Relaxed crystal structures

Rb2KZrOF5 (I4mm), relaxed in r2SCAN:
{"group": "I4mm", "cell": {"a": 6.439, "c": 9.244}, "sites": [["Rb", "4b", 0, 0.5, 0], ["K", "2a", 0, 0, 0.2341], ["Zr", "2a", 0, 0, 0.7502], ["O", "2a", 0, 0, 0.9516], ["F", "2a", 0, 0, 0.5109], ["F", "8c", 0.2245, 0.2245, 0.7214]]}

Rb2KMoO3F3 (R3), relaxed in r2SCAN:
{"group": "R3", "cell": {"a": 6.309, "c": 15.509}, "sites": [["Rb", "3a", 0, 0, 0.25], ["Rb", "3a", 0, 0, 0.7519], ["K", "3a", 0, 0, 0.4945], ["Mo", "3a", 0, 0, 0.0072], ["O", "9b", 0.1091, 0.2868, 0.0566], ["F", "9b", -0.0994, -0.2734, -0.0871]]}

Rb2KTiOF5 (I4), relaxed in r2SCAN:
{"group": "I4", "cell": {"a": 6.206, "c": 9.034}, "sites": [["Rb", "4b", 0, 0.5, 0], ["K", "2a", 0, 0, 0.2495], ["Ti", "2a", 0, 0, 0.7671], ["O", "2a", 0, 0, 0.9553], ["F", "2a", 0, 0, 0.5328], ["F", "8c", 0.2619, 0.166, 0.7434]]}

Rb2KPOS3 (Cm), relaxed in r2SCAN:
{"group": "Cm", "cell": {"a": 7.346, "b": 10.699, "c": 6.516, "beta": 123.39}, "sites": [["Rb", "4b", 0, 0.2024, 0], ["K", "2a", 0.2154, 0, 0.591], ["P", "2a", 0.6798, 0, 0.4659], ["O", "2a", 0.9148, 0, 0.6899], ["S", "2a", 0.6805, 0, 0.1481], ["S", "4b", 0.0181, 0.343, 0.4711]]}

Rb2KTaOS3 (Cm), relaxed in LDA:
{"group": "Cm", "cell": {"a": 7.294, "b": 10.546, "c": 6.487, "beta": 123.44}, "sites": [["Rb", "4b", 0, 0.2051, 0], ["K", "2a", 0.22, 0, 0.5884], ["Ta", "2a", 0.6724, 0, 0.4552], ["O", "2a", 0.9482, 0, 0.7203], ["S", "2a", 0.6897, 0, 0.1126], ["S", "4b", 0.0063, 0.3216, 0.4785]]}

Rb2K(TeO3)F (Cm), relaxed in LDA:
{"group": "Cm", "cell": {"a": 7.518, "b": 7.705, "c": 5.415, "beta": 93.73}, "sites": [["Rb", "4b", 0.25, 0.2508, 0.5], ["K", "2a", 0.4905, 0, -0.0001], ["F", "2a", 0.4992, 0, 0.5008], ["Te", "2a", 0.0117, 0, 0.01], ["O", "2a", -0.0142, 0, 0.3493], ["O", "4b", 0.1681, 0.1867, -0.0146]]}

Rb2K(TeO3)F (Cm), relaxed in r2SCAN:
{"group": "Cm", "cell": {"a": 7.783, "b": 7.928, "c": 5.578, "beta": 92.92}, "sites": [["Rb", "4b", 0.25, 0.2507, 0.5], ["K", "2a", 0.4902, 0, 0.0005], ["F", "2a", 0.4995, 0, 0.5024], ["Te", "2a", 0.0158, 0, 0.0146], ["O", "2a", -0.012, 0, 0.3442], ["O", "4b", 0.1662, 0.1819, -0.0123]]}

RbKSn2F6 (R3), relaxed in LDA:
{"group": "R3", "cell": {"a": 6.627, "c": 14.241}, "sites": [["Rb", "3a", 0, 0, 0.265], ["K", "3a", 0, 0, 0.7582], ["Sn", "3a", 0, 0, 0.0127], ["Sn", "3a", 0, 0, 0.5137], ["F", "9b", 0.0127, 0.2513, 0.1064], ["F", "9b", -0.2523, -0.0266, 0.6089]]}

Rb2KSiHS3 (Cm), relaxed in LDA:
{"group": "Cm", "cell": {"a": 7.148, "b": 10.31, "c": 6.356, "beta": 124.15}, "sites": [["Rb", "4b", 0, 0.2075, 0], ["K", "2a", 0.2194, 0, 0.5759], ["Si", "2a", 0.662, 0, 0.4428], ["H", "2a", 0.9099, 0, 0.6785], ["S", "2a", 0.6871, 0, 0.1273], ["S", "4b", 0.0151, 0.3303, 0.474]]}

RbK2(TeO3)F (Cm), relaxed in r2SCAN:
{"group": "Cm", "cell": {"a": 7.599, "b": 7.905, "c": 5.461, "beta": 91.83}, "sites": [["K", "4b", 0.25, 0.2468, 0.5], ["Rb", "2a", 0.5076, 0, 0.0047], ["F", "2a", 0.5038, 0, 0.505], ["Te", "2a", 0.0193, 0, 0.022], ["O", "2a", -0.0106, 0, 0.3609], ["O", "4b", 0.1746, 0.1809, -0.0084]]}

Rb2KSiS3Cl (Cm), relaxed in LDA:
{"group": "Cm", "cell": {"a": 7.442, "b": 10.376, "c": 7.323, "beta": 130.84}, "sites": [["Rb", "4b", 0, 0.215, 0], ["K", "2a", 0.3169, 0, 0.5509], ["Si", "2a", 0.7123, 0, 0.4094], ["Cl", "2a", 0.0896, 0, 0.7594], ["S", "2a", 0.7484, 0, 0.1464], ["S", "4b", 0.0755, 0.3331, 0.4362]]}

RbK2(SeO3)F (Cm), relaxed in r2SCAN:
{"group": "Cm", "cell": {"a": 7.399, "b": 7.845, "c": 5.413, "beta": 92.69}, "sites": [["K", "4b", 0.25, 0.2448, 0.5], ["Rb", "2a", 0.5112, 0, 0.0086], ["F", "2a", 0.5054, 0, 0.5085], ["Se", "2a", 0.0204, 0, 0.0237], ["O", "2a", -0.0152, 0, 0.333], ["O", "4b", 0.1597, 0.1695, -0.0114]]}
